Relaxed point defects in Mg5H22As4O26 (P-1)

Each is one defect in a periodic cell, named by the atoms that it adds and removes. Nearby atoms may have rearranged, and its site needn't be the most stable one. Unless it was free, the lattice is the bulk crystal's, which may come from another functional.

As in place of one O atom (As9H44Mg10O51, charge +2, atomic moments summing to 0.7 μB), relaxed in r2SCAN:
114
Lattice="-5.8344 7.7068 -0.0273 -1.6701 -1.3858 -10.2058 -7.4117 -7.6962 -0.0044" pbc="T T T"
H -10.061 -6.447 -10.047
H -9.285 1.286 -10.031
O -6.506 -0.539 -9.916
O -13.034 -0.591 -9.817
H -6.349 0.43 -9.799
H -12.919 0.379 -9.679
O -9.913 -7.304 -9.578
O -9.165 0.409 -9.606
O -6.224 2.179 -9.636
O -7.156 -5.551 -9.489
H -12.4 -1.08 -9.256
H -5.925 -1.023 -9.306
H -5.4 2.376 -9.131
H -6.318 -5.319 -9.02
H -6.946 2.342 -8.99
H -4.316 -2.065 -8.874
H -7.872 -5.345 -8.844
H -9.538 -7.085 -8.702
H -8.739 0.586 -8.741
H -10.627 -2.057 -8.34
O -8.671 -2.049 -8.255
O -7.72 5.543 -8.277
O -5.004 -2.149 -8.156
H -5.25 -3.11 -8.14
H -11.691 -3.16 -7.982
O -11.524 -2.174 -7.956
H -9.058 2.84 -8.031
O -5.059 -4.864 -7.854
H -9.994 -4.735 -7.859
H -7.896 3.902 -7.947
O -11.658 -4.753 -7.838
H -8.792 -3.731 -7.781
O -8.12 2.95 -7.734
O -9.031 -4.679 -7.603
H -6.446 0.591 -7.343
O -5.375 0.593 -7.28
H -12.893 0.437 -7.238
O -7.828 0.376 -7.155
O -8.668 -7.382 -7.107
O -11.889 0.397 -7.104
As -1.575 -1.322 -6.844
As -8.344 -1.234 -6.82
As -11.353 1.96 -6.526
As -4.714 2.036 -6.511
Mg -5.302 -1.107 -6.358
O -7.042 -2.014 -6.015
Mg -11.667 -1.487 -6.039
O -3.135 -1.426 -5.89
O -6.25 5.655 -5.903
Mg -8.827 -5.719 -5.776
As -3.831 -3.213 -5.819
O -9.706 -1.132 -5.834
O -6.826 -5.074 -5.669
Mg -7.936 1.945 -5.734
O -6.023 2.614 -5.623
O -3.42 1.542 -5.547
O -10.015 1.797 -5.481
O -11.532 -3.084 -4.72
O -8.951 -4.05 -4.564
Mg -7.1 -3.424 -4.468
O -5.225 -0.369 -4.474
O -11.863 -0.211 -4.423
O -8.727 -7.18 -4.287
O -7.89 0.494 -4.309
Mg -6.043 4.222 -4.309
Mg -9.88 0.077 -4.156
O -7.919 3.51 -4.153
Mg -3.285 0.042 -4.083
As -10.224 -3.362 -3.704
As -3.439 -3.349 -3.46
As -6.613 -0.248 -3.475
As -13.251 -0.15 -3.465
O -7.059 -1.864 -3.131
O -9.644 -1.799 -3.137
O -6.277 5.926 -3.061
H -8.633 -1.857 -2.999
O -2.873 -1.761 -2.999
H -7.605 5.927 -2.968
O -6.647 -4.455 -2.701
H -6.874 -5.406 -2.499
O -5.815 3.244 -2.452
H -6.055 2.282 -2.36
H -5.738 -4.314 -2.331
O -10.614 -4.22 -2.32
O -10.083 0.889 -2.295
O -3.417 0.852 -2.232
H -9.874 1.849 -2.174
H -3.223 1.831 -2.213
H -4.86 3.321 -2.184
O -4.046 -4.127 -2.106
O -6.271 0.6 -2.066
O -7.114 -7.005 -2.012
H -10.978 0.766 -1.909
H -4.286 0.736 -1.789
H -6.197 -2.024 -1.501
H -5.382 5.719 -1.539
H -7.849 -3.749 -1.35
H -7.008 3.987 -1.256
H -9.395 -3.792 -1.192
H -9.193 -0.296 -1.028
H -8.566 4.016 -1.024
H -2.483 -0.277 -0.935
O -8.562 -3.565 -0.704
O -5.004 5.945 -0.664
O -5.841 -1.8 -0.617
H -8.652 -1.736 -0.585
O -7.702 4.247 -0.605
H -1.944 -1.713 -0.475
O -8.54 -0.765 -0.476
O -1.922 -0.74 -0.277
H -5.684 -2.655 -0.154
H -4.774 5.095 -0.223
Mg -6.687 0.001 -0.065
Mg -13.21 0.032 -0.049

As in place of one Mg atom (As9H44Mg9O52, charge +2, atomic moments summing to 0.9 μB), relaxed in r2SCAN:
114
Lattice="-5.8344 7.7068 -0.0273 -1.6701 -1.3858 -10.2058 -7.4117 -7.6962 -0.0044" pbc="T T T"
Mg -8.26 -1.402 -10.218
H -9.282 1.248 -10.058
H -10.09 -6.417 -10.019
O -13.041 -0.636 -9.837
O -6.399 -0.616 -9.825
H -12.924 0.328 -9.676
H -6.269 0.35 -9.683
O -9.889 -7.273 -9.58
O -9.056 0.405 -9.599
O -7.111 -5.55 -9.502
O -6.291 2.174 -9.531
H -5.751 -1.109 -9.286
H -12.456 -1.13 -9.229
H -6.285 -5.334 -9.002
H -5.468 2.408 -9.034
H -7.839 -5.367 -8.868
H -7.018 2.374 -8.903
H -8.637 0.649 -8.751
H -9.476 -7.059 -8.72
H -10.656 -2.089 -8.444
H -3.96 -2.111 -8.375
O -7.839 5.651 -8.257
O -8.562 -2.09 -8.212
H -11.695 -3.175 -7.967
H -5.04 -3.2 -7.986
O -11.511 -2.191 -7.979
O -4.855 -2.221 -7.979
H -10.009 -4.732 -7.855
H -9.184 2.963 -7.901
O -11.677 -4.803 -7.828
O -5.065 -4.841 -7.833
H -8.801 -3.712 -7.799
H -7.996 3.991 -7.815
O -9.042 -4.659 -7.612
O -8.231 3.04 -7.634
H -7.232 -7.247 -7.151
H -6.224 0.458 -7.239
O -8.544 -7.322 -7.141
O -7.756 0.345 -7.096
O -5.209 0.447 -7.12
O -11.95 0.471 -7.052
As -8.325 -1.224 -6.8
As -1.641 -1.246 -6.797
As -11.307 1.978 -6.506
As -4.699 2.007 -6.468
Mg -11.678 -1.417 -6.088
Mg -4.965 -1.381 -6.147
O -6.211 5.701 -5.996
O -6.997 -2.066 -5.939
Mg -8.815 -5.709 -5.818
O -9.675 -1.174 -5.805
O -3.023 -1.146 -5.826
Mg -7.993 2.025 -5.794
O -6.831 -4.993 -5.651
O -6.044 2.597 -5.645
O -10.021 1.72 -5.456
O -3.378 1.723 -5.454
O -11.505 -3.064 -4.781
O -4.925 -3.052 -4.822
O -8.808 -3.877 -4.609
O -8.116 3.706 -4.562
As -6.909 -3.337 -4.52
O -5.228 -0.249 -4.453
Mg -6.135 4.301 -4.462
O -11.863 -0.234 -4.398
O -8.681 -7.063 -4.277
O -7.91 0.555 -4.27
Mg -3.235 0.086 -4.173
Mg -9.9 0.105 -4.147
As -10.218 -3.305 -3.746
As -3.59 -3.329 -3.731
As -6.599 -0.16 -3.486
As -13.269 -0.147 -3.463
O -7.065 -1.852 -3.174
O -9.682 -1.757 -3.109
O -3.048 -1.788 -3.138
H -1.979 -1.804 -3.053
O -6.386 5.947 -3.122
H -8.695 -1.824 -2.937
O -6.712 -4.467 -2.591
O -5.88 3.26 -2.614
H -6.931 -5.461 -2.465
H -5.719 -4.367 -2.411
O -10.572 -4.243 -2.418
O -4.151 -4.184 -2.407
H -6.104 2.311 -2.449
O -3.421 0.834 -2.285
O -10.038 0.867 -2.255
H -3.222 1.806 -2.266
H -4.933 3.348 -2.34
H -9.875 1.845 -2.236
O -7.105 -6.993 -2.015
O -6.273 0.585 -2.021
H -4.301 0.719 -1.868
H -10.912 0.736 -1.827
H -6.085 -2.065 -1.477
H -5.499 5.679 -1.525
H -7.147 3.95 -1.377
H -7.874 -3.725 -1.29
H -9.422 -3.754 -1.188
H -8.699 3.946 -1.189
H -9.112 -0.249 -0.957
H -2.499 -0.239 -1.028
O -8.61 -3.504 -0.682
O -7.854 4.14 -0.723
O -5.062 5.911 -0.68
O -5.781 -1.825 -0.587
H -2.027 -1.691 -0.573
H -8.625 -1.72 -0.535
O -8.47 -0.753 -0.421
O -1.896 -0.729 -0.433
H -4.858 5.067 -0.214
H -5.61 -2.68 -0.118
Mg -0.014 0.009 -0.013

As in place of one H atom (As9H43Mg10O52, charge +2), loosely relaxed in r2SCAN:
114
Lattice="-5.8344 7.7068 -0.0273 -1.6701 -1.3858 -10.2058 -7.4117 -7.6962 -0.0044" pbc="T T T"
H -10.058 -6.422 -10.206
Mg -8.246 -1.367 -10.197
H -8.996 1.31 -10.069
O -10.054 -7.342 -9.826
O -6.35 -0.645 -9.779
H -6.211 0.319 -9.653
O -13.206 -0.643 -9.609
O -8.943 0.481 -9.534
O -6.228 2.182 -9.511
O -7.365 -5.508 -9.245
H -5.741 -1.134 -9.195
H -12.731 -1.334 -9.084
As -11.638 1.467 -9.093
H -7.907 -7.815 -8.97
H -3.225 0.394 -9.05
H -5.387 2.403 -9.04
H -6.928 2.381 -8.852
H -8.45 0.659 -8.695
H -10.794 -2.116 -8.618
H -7.988 -5.177 -8.493
O -7.912 5.7 -8.261
H -3.9 -2.156 -8.249
O -8.549 -2.053 -8.223
H -11.692 -3.265 -8.006
H -5.095 -3.151 -8.031
O -11.579 -2.265 -8.047
O -5.065 -4.954 -7.859
O -4.827 -2.217 -7.917
H -9.085 2.945 -7.949
O -11.565 -4.879 -7.844
H -9.931 -4.718 -7.806
H -7.965 4.021 -7.835
H -8.792 -3.588 -7.722
O -8.164 3.068 -7.642
O -8.979 -4.564 -7.525
O -11.834 0.574 -7.36
H -6.212 0.446 -7.222
O -8.582 -7.326 -7.09
H -7.584 -7.315 -7.107
O -7.726 0.412 -7.142
O -5.181 0.413 -7.105
As -1.695 -1.3 -6.752
As -8.24 -1.194 -6.801
As -4.646 1.967 -6.468
As -11.311 1.958 -6.358
Mg -11.598 -1.533 -6.121
Mg -5.048 -1.438 -6.011
O -6.193 5.696 -6.045
O -7 -1.963 -5.937
O -9.667 -1.095 -5.89
O -3.054 -1.132 -5.803
Mg -7.908 2.023 -5.77
Mg -8.808 -5.586 -5.655
O -5.984 2.627 -5.7
O -6.814 -5.071 -5.626
O -9.943 1.744 -5.45
O -3.349 1.69 -5.435
O -11.485 -3.061 -4.781
O -4.877 -3.081 -4.746
O -11.85 -0.123 -4.608
O -8.045 3.739 -4.605
O -8.835 -3.944 -4.494
Mg -6.894 -3.332 -4.374
O -5.219 -0.219 -4.369
Mg -6.076 4.272 -4.448
O -8.671 -7.087 -4.254
Mg -9.828 0.058 -4.179
O -7.874 0.619 -4.243
Mg -3.243 0.089 -4.113
As -3.539 -3.344 -3.752
As -10.192 -3.31 -3.726
As -13.195 -0.156 -3.544
As -6.608 -0.144 -3.406
O -6.224 5.933 -3.179
O -2.977 -1.791 -3.134
O -9.65 -1.743 -3.142
H -8.618 -1.777 -3.008
H -1.957 -1.827 -3.049
O -7.115 -1.744 -3.037
O -6.611 -4.421 -2.589
O -5.839 3.262 -2.617
H -6.835 -5.377 -2.446
H -5.644 -4.335 -2.363
O -10.64 -4.162 -2.353
H -6.066 2.309 -2.429
H -4.876 3.362 -2.369
O -9.794 3.482 -2.405
O -10.067 0.858 -2.294
H -9.867 1.836 -2.309
O -3.434 0.883 -2.249
H -3.23 1.856 -2.217
O -6.957 -7.073 -2.068
O -6.265 0.683 -1.969
H -11.017 0.768 -2.03
H -4.348 0.784 -1.896
H -5.334 5.661 -1.582
H -6.242 -2.005 -1.486
H -7.829 -3.684 -1.38
H -6.967 3.96 -1.41
H -8.522 3.867 -1.326
H -9.383 -3.711 -1.217
H -2.578 -0.298 -1.05
H -9.115 -0.192 -1.001
O -7.722 4.124 -0.794
O -8.545 -3.506 -0.729
H -2.047 -1.77 -0.677
O -5.033 5.878 -0.674
O -5.85 -1.802 -0.607
H -8.609 -1.629 -0.549
O -1.942 -0.807 -0.506
O -8.541 -0.665 -0.36
Mg -0.099 -0.068 -0.168
H -4.818 5.03 -0.218
H -5.804 -2.633 -0.1

As in place of one H atom (As9H43Mg10O52, charge +1, atomic moments summing to 0.8 μB), relaxed in r2SCAN:
114
Lattice="-5.8344 7.7068 -0.0273 -1.6701 -1.3858 -10.2058 -7.4117 -7.6962 -0.0044" pbc="T T T"
H -9.943 -6.429 -10.183
Mg -8.27 -1.323 -10.205
H -9.036 1.357 -10.085
H -12.484 -1.958 -10.024
O -12.995 -1.145 -9.887
O -9.809 -7.295 -9.728
O -6.375 -0.625 -9.745
H -6.233 0.335 -9.588
O -8.954 0.518 -9.571
O -6.294 2.171 -9.452
O -7.376 -5.26 -9.378
H -5.752 -1.133 -9.194
As -11.683 1.577 -9.178
H -12.642 -0.779 -9.042
H -5.442 2.385 -8.995
H -9.641 -7.075 -8.796
H -6.989 2.388 -8.793
H -8.508 0.707 -8.712
H -7.978 -5.098 -8.596
H -10.481 -2.209 -8.246
H -3.956 -2.21 -8.243
O -8.64 -1.987 -8.213
O -7.933 5.681 -8.245
H -11.542 -3.355 -7.892
H -5.099 -3.257 -7.931
O -11.372 -2.372 -7.866
O -4.867 -2.305 -7.877
O -12.216 0.406 -7.94
H -9.19 2.925 -7.852
H -9.998 -4.722 -7.764
O -10.923 2.615 -7.82
O -4.193 2.745 -7.839
H -8.065 4.036 -7.815
H -8.849 -3.604 -7.668
O -8.249 3.082 -7.605
H -7.734 -7.262 -7.52
O -9.048 -4.563 -7.482
H -6.291 0.457 -7.17
O -8.713 -7.284 -7.119
O -5.259 0.393 -7.051
O -7.787 0.463 -7.132
As -1.723 -1.264 -6.762
As -8.297 -1.139 -6.788
As -4.686 1.941 -6.444
As -11.369 1.762 -6.249
Mg -11.647 -1.525 -6.083
Mg -5.075 -1.437 -6.009
O -6.224 5.75 -6.029
O -7.055 -1.92 -5.938
O -9.721 -1.003 -5.874
O -3.078 -1.14 -5.789
Mg -8.803 -5.591 -5.661
Mg -7.972 2.077 -5.74
O -6.02 2.643 -5.696
O -6.84 -5.028 -5.635
O -3.382 1.7 -5.408
O -9.965 1.919 -5.281
O -11.519 -3.037 -4.738
O -4.921 -3.01 -4.7
O -8.062 3.792 -4.576
O -8.872 -3.929 -4.482
O -11.871 -0.147 -4.54
Mg -6.105 4.299 -4.452
Mg -6.917 -3.349 -4.4
O -5.23 -0.201 -4.359
O -8.693 -7.082 -4.239
Mg -9.845 0.136 -4.16
O -7.883 0.645 -4.235
Mg -3.257 0.092 -4.11
As -10.213 -3.282 -3.701
As -3.579 -3.317 -3.739
As -13.233 -0.151 -3.498
As -6.622 -0.126 -3.407
O -6.281 5.935 -3.159
O -3.018 -1.765 -3.106
O -9.662 -1.711 -3.136
O -7.139 -1.725 -3.051
H -8.622 -1.752 -3.024
H -1.999 -1.81 -3.025
O -6.636 -4.416 -2.587
O -5.848 3.272 -2.63
H -6.853 -5.371 -2.425
H -5.674 -4.315 -2.351
H -6.076 2.318 -2.439
H -4.887 3.376 -2.377
O -9.823 3.51 -2.389
O -10.657 -4.137 -2.326
O -10.058 0.911 -2.283
H -9.874 1.896 -2.301
O -3.445 0.909 -2.243
H -3.25 1.885 -2.218
O -7.002 -7.069 -2.03
O -6.278 0.72 -1.98
H -10.979 0.802 -1.953
H -4.355 0.803 -1.885
H -5.479 5.599 -1.592
H -6.238 -1.94 -1.498
H -6.988 3.984 -1.45
H -7.822 -3.674 -1.385
H -8.541 3.904 -1.307
H -9.376 -3.707 -1.204
H -9.055 -0.15 -1.115
H -2.561 -0.238 -1.024
O -7.72 4.168 -0.815
O -8.535 -3.478 -0.736
H -2.039 -1.707 -0.661
O -5.148 5.788 -0.688
O -5.827 -1.705 -0.638
H -8.581 -1.605 -0.639
O -1.936 -0.748 -0.471
O -8.526 -0.641 -0.451
H -4.939 4.935 -0.236
H -5.761 -2.532 -0.104
Mg -5.89 7.636 -0.096

One Mg vacancy (As8H44Mg9O52, charge -1, atomic moments summing to 0.9 μB), loosely relaxed in r2SCAN:
113
Lattice="-5.8344 7.7068 -0.0273 -1.6701 -1.3858 -10.2058 -7.4117 -7.6962 -0.0044" pbc="T T T"
H -9.197 1.347 -10.087
H -10.021 -6.389 -10.021
O -12.993 -0.624 -9.875
O -6.387 -0.599 -9.794
H -12.877 0.332 -9.69
H -6.288 0.369 -9.658
O -9.767 -7.244 -9.61
O -9.017 0.486 -9.632
O -7.064 -5.479 -9.482
O -6.308 2.253 -9.503
H -12.424 -1.129 -9.259
H -5.801 -1.032 -9.15
H -6.261 -5.224 -8.96
H -5.472 2.46 -9.018
H -7.808 -5.322 -8.857
H -7.025 2.43 -8.854
H -8.618 0.687 -8.76
H -9.397 -7.066 -8.715
H -10.586 -2.072 -8.38
O -8.637 -2.013 -8.31
O -7.623 5.592 -8.329
H -11.638 -3.187 -7.98
O -11.484 -2.19 -8.003
O -11.591 -4.752 -7.854
H -9.971 -4.709 -7.83
H -8.763 -3.696 -7.788
H -9.247 3.063 -7.832
H -8.001 4.035 -7.846
O -5.117 -4.74 -7.719
O -8.991 -4.643 -7.61
O -8.274 3.093 -7.633
H -5.355 -3.125 -7.39
O -5.431 -2.122 -7.37
O -5.141 0.525 -7.33
O -8.544 -7.338 -7.17
H -12.911 0.442 -7.242
H -6.124 0.382 -7.202
O -11.862 0.435 -7.143
O -7.758 0.375 -7.146
As -8.306 -1.203 -6.868
H -4.715 -1.783 -6.76
As -1.628 -1.273 -6.848
As -4.667 1.982 -6.544
As -11.333 1.964 -6.449
Mg -11.67 -1.452 -6.098
O -7.139 -2.123 -5.986
O -3.064 -1.281 -5.984
O -6.193 5.708 -5.991
O -9.673 -1.185 -5.874
Mg -8.779 -5.727 -5.774
Mg -7.967 2 -5.801
O -6.015 2.608 -5.742
O -6.835 -5.182 -5.57
O -9.978 1.632 -5.511
O -3.36 1.673 -5.523
O -11.5 -3.09 -4.796
O -4.92 -3.276 -4.713
O -8.053 3.644 -4.551
O -8.84 -4.021 -4.541
O -5.285 -0.148 -4.477
Mg -6.115 4.269 -4.497
Mg -6.858 -3.462 -4.391
O -11.861 -0.249 -4.433
Mg -3.333 -0.075 -4.366
O -8.727 -7.184 -4.296
O -7.937 0.577 -4.258
Mg -9.876 0.045 -4.192
As -10.188 -3.366 -3.777
As -3.583 -3.436 -3.755
As -13.274 -0.201 -3.494
As -6.616 -0.172 -3.494
O -9.633 -1.808 -3.171
O -3.055 -1.843 -3.203
H -2.042 -1.863 -3.061
H -8.591 -1.833 -3.076
O -7.11 -1.788 -3.123
O -6.312 5.885 -3.115
O -5.848 3.226 -2.653
O -6.635 -4.465 -2.523
H -6.08 2.272 -2.476
H -6.862 -5.43 -2.384
O -10.635 -4.237 -2.407
O -3.454 0.783 -2.407
H -3.254 1.754 -2.396
H -4.885 3.317 -2.414
H -5.671 -4.374 -2.292
O -10.087 0.853 -2.324
H -9.881 1.836 -2.296
O -9.778 3.445 -2.342
H -4.377 0.698 -2.078
O -7.091 -7.054 -2.04
O -6.287 0.643 -2.029
H -10.998 0.747 -1.969
H -5.44 5.69 -1.577
H -6.248 -2.007 -1.539
H -7.034 3.986 -1.413
H -7.876 -3.728 -1.35
H -8.587 3.916 -1.273
H -9.431 -3.765 -1.242
H -9.144 -0.19 -1.079
H -2.51 -0.233 -1.097
O -7.759 4.17 -0.776
O -8.615 -3.514 -0.738
O -5.876 -1.799 -0.654
O -5.035 5.912 -0.709
H -2.024 -1.66 -0.586
H -8.65 -1.64 -0.634
O -8.525 -0.675 -0.496
O -1.913 -0.692 -0.472
H -5.664 -2.648 -0.198
H -4.866 5.07 -0.224
Mg -6.614 0.039 -0.073
Mg -5.835 7.699 -0.047

O in place of one Mg atom (As8H44Mg9O53, charge +2), loosely relaxed in r2SCAN:
114
Lattice="-5.8344 7.7068 -0.0273 -1.6701 -1.3858 -10.2058 -7.4117 -7.6962 -0.0044" pbc="T T T"
H -9.312 1.285 -10.079
H -10.102 -6.431 -10.023
O -13.093 -0.694 -9.806
O -6.393 -0.613 -9.765
H -12.917 0.272 -9.713
O -9.901 -7.301 -9.611
H -6.235 0.35 -9.628
O -9.03 0.473 -9.588
O -7.041 -5.612 -9.541
O -6.274 2.147 -9.491
H -12.475 -1.197 -9.242
H -5.788 -1.13 -9.201
H -6.235 -5.38 -9.018
H -5.446 2.385 -8.999
H -7.791 -5.439 -8.933
H -7 2.358 -8.864
H -8.578 0.783 -8.785
H -9.479 -7.107 -8.749
H -10.736 -2.156 -8.53
H -4.094 -2.122 -8.311
O -8.617 -2.084 -8.249
O -7.884 5.59 -8.249
H -11.704 -3.274 -7.976
O -11.549 -2.283 -8.002
H -9.996 -4.816 -7.941
H -8.799 -3.799 -7.866
H -5.107 -3.25 -7.883
O -4.964 -2.256 -7.876
O -5.055 -4.854 -7.811
O -4.25 2.82 -7.832
H -9.204 2.93 -7.847
H -8.015 3.955 -7.804
O -9.026 -4.746 -7.708
O -8.237 3.002 -7.613
H -12.798 0.41 -7.356
O -8.537 -7.396 -7.199
O -11.791 0.368 -7.193
H -6.142 0.395 -7.225
O -7.719 0.321 -7.074
O -5.149 0.374 -7.054
As -8.486 -1.155 -6.88
As -1.655 -1.278 -6.809
As -11.294 1.925 -6.5
As -4.654 1.961 -6.449
Mg -11.727 -1.446 -6.129
Mg -4.964 -1.479 -5.998
O -6.232 5.636 -6.015
Mg -8.76 -5.839 -5.922
O -9.783 -1.094 -5.852
O -7.222 -2.072 -5.848
O -3.008 -1.138 -5.807
Mg -7.969 2.038 -5.758
O -6.858 -5.316 -5.668
O -5.999 2.566 -5.636
O -9.967 1.659 -5.504
O -3.318 1.716 -5.449
O -8.864 -3.618 -5.119
O -7.59 -3.166 -4.944
O -4.845 -3.12 -4.883
O -11.498 -3.045 -4.802
O -8.058 3.659 -4.478
O -11.869 -0.22 -4.444
O -5.217 -0.226 -4.385
Mg -6.114 4.262 -4.439
O -8.681 -7.078 -4.251
O -7.883 0.605 -4.231
Mg -9.882 0.131 -4.118
Mg -3.224 0.085 -4.136
As -3.612 -3.349 -3.773
As -10.208 -3.094 -3.733
As -13.251 -0.163 -3.468
As -6.564 -0.031 -3.396
O -9.545 -1.675 -3.174
O -6.329 5.918 -3.161
O -3.047 -1.795 -3.148
H -2.025 -1.841 -3.043
H -7.968 -1.755 -2.897
O -6.969 -1.649 -2.906
O -5.766 3.315 -2.587
O -10.365 -4.233 -2.546
H -6.032 -4.232 -2.513
O -6.989 -4.41 -2.388
O -4.154 -4.167 -2.404
H -6.002 2.366 -2.372
H -7.063 -5.387 -2.256
O -10.111 0.933 -2.262
O -3.376 0.863 -2.255
H -3.111 1.814 -2.285
H -9.992 1.927 -2.266
H -4.821 3.395 -2.334
O -7.079 -7.103 -1.977
O -6.198 0.8 -1.978
H -11.011 0.779 -1.895
H -4.273 0.825 -1.857
H -5.503 5.624 -1.523
H -6.074 -2.007 -1.416
H -7.169 3.969 -1.392
H -8.733 3.928 -1.261
H -7.896 -3.662 -1.192
H -9.422 -3.611 -1.086
H -2.544 -0.276 -0.983
H -9.118 -0.174 -0.984
O -7.901 4.124 -0.76
O -5.1 5.84 -0.658
O -8.622 -3.399 -0.561
O -5.76 -1.777 -0.521
H -2.085 -1.74 -0.546
H -8.608 -1.628 -0.534
O -1.94 -0.778 -0.402
O -8.48 -0.652 -0.418
H -4.895 4.994 -0.197
H -5.558 -2.635 -0.081
Mg -0.053 -0.051 -0.008
Mg -6.58 0.05 -0.026

O in place of one Mg atom (As8H44Mg9O53, charge +1, atomic moments summing to 0.9 μB), relaxed in r2SCAN:
114
Lattice="-5.8344 7.7068 -0.0273 -1.6701 -1.3858 -10.2058 -7.4117 -7.6962 -0.0044" pbc="T T T"
H -9.305 1.293 -10.103
H -10.087 -6.427 -10.022
O -13.09 -0.698 -9.817
O -6.389 -0.614 -9.754
H -12.927 0.266 -9.712
O -9.907 -7.301 -9.61
H -6.236 0.348 -9.611
O -9.024 0.481 -9.603
O -7.045 -5.592 -9.522
O -6.284 2.138 -9.471
H -12.501 -1.192 -9.217
H -5.77 -1.134 -9.207
H -6.231 -5.369 -9.008
H -5.457 2.385 -8.983
H -7.791 -5.425 -8.906
H -9.467 -7.122 -8.751
H -8.594 0.794 -8.79
H -7.008 2.362 -8.844
H -10.754 -2.151 -8.54
H -4.044 -2.123 -8.278
O -7.9 5.587 -8.259
O -8.61 -2.08 -8.249
H -11.71 -3.266 -7.958
O -11.552 -2.276 -7.99
H -10.014 -4.82 -7.941
H -8.819 -3.804 -7.857
H -5.077 -3.249 -7.895
O -4.938 -2.255 -7.887
O -5.019 -4.862 -7.825
O -4.265 2.822 -7.822
H -9.191 2.93 -7.835
H -8.007 3.966 -7.805
O -9.044 -4.752 -7.708
O -8.221 3.009 -7.605
H -12.812 0.416 -7.345
O -8.534 -7.399 -7.223
O -11.801 0.382 -7.181
H -6.151 0.394 -7.206
O -7.724 0.319 -7.064
O -5.156 0.371 -7.05
As -8.487 -1.16 -6.873
As -1.653 -1.283 -6.824
As -11.289 1.943 -6.504
As -4.66 1.957 -6.437
Mg -11.739 -1.428 -6.11
Mg -4.94 -1.501 -5.993
O -6.229 5.643 -6.027
Mg -8.754 -5.867 -5.919
O -9.785 -1.098 -5.85
O -7.219 -2.094 -5.848
O -3.007 -1.124 -5.832
O -6.869 -5.265 -5.721
Mg -7.974 2.058 -5.731
O -5.998 2.563 -5.62
O -9.972 1.66 -5.498
O -3.316 1.71 -5.45
O -8.859 -3.631 -5.114
O -7.579 -3.179 -4.942
O -4.83 -3.13 -4.909
O -11.495 -3.056 -4.812
O -8.055 3.665 -4.477
O -11.866 -0.227 -4.43
O -5.216 -0.227 -4.388
Mg -6.136 4.293 -4.439
O -8.672 -7.089 -4.258
Mg -3.203 0.054 -4.152
O -7.885 0.598 -4.226
Mg -9.896 0.132 -4.109
As -3.628 -3.366 -3.782
As -10.208 -3.097 -3.741
As -13.249 -0.167 -3.452
As -6.564 -0.036 -3.397
O -3.059 -1.804 -3.151
O -9.544 -1.681 -3.179
O -6.324 5.914 -3.136
H -2.043 -1.855 -3.037
H -7.957 -1.762 -2.888
O -6.962 -1.649 -2.898
O -10.366 -4.235 -2.552
O -5.755 3.314 -2.599
H -6.025 -4.224 -2.414
O -4.148 -4.177 -2.407
H -5.992 2.366 -2.385
H -4.809 3.394 -2.355
O -6.986 -4.403 -2.329
O -10.114 0.946 -2.264
O -3.379 0.863 -2.28
H -3.112 1.814 -2.313
H -10.002 1.948 -2.29
H -7.061 -5.378 -2.2
O -7.084 -7.101 -1.966
O -6.186 0.799 -1.981
H -11.02 0.793 -1.911
H -4.282 0.829 -1.895
H -5.516 5.633 -1.536
H -6.071 -2.001 -1.408
H -7.167 3.963 -1.421
H -8.734 3.898 -1.312
H -7.888 -3.676 -1.196
H -9.418 -3.593 -1.083
H -2.541 -0.289 -1.016
H -9.123 -0.162 -0.982
O -7.906 4.097 -0.793
O -5.108 5.828 -0.664
O -8.615 -3.38 -0.565
H -2.088 -1.747 -0.57
O -5.757 -1.768 -0.512
H -8.604 -1.619 -0.542
O -1.95 -0.786 -0.418
O -8.486 -0.642 -0.414
H -4.92 4.978 -0.208
H -5.562 -2.627 -0.069
Mg -0.054 -0.056 -0.02
Mg -6.576 0.053 -0.029
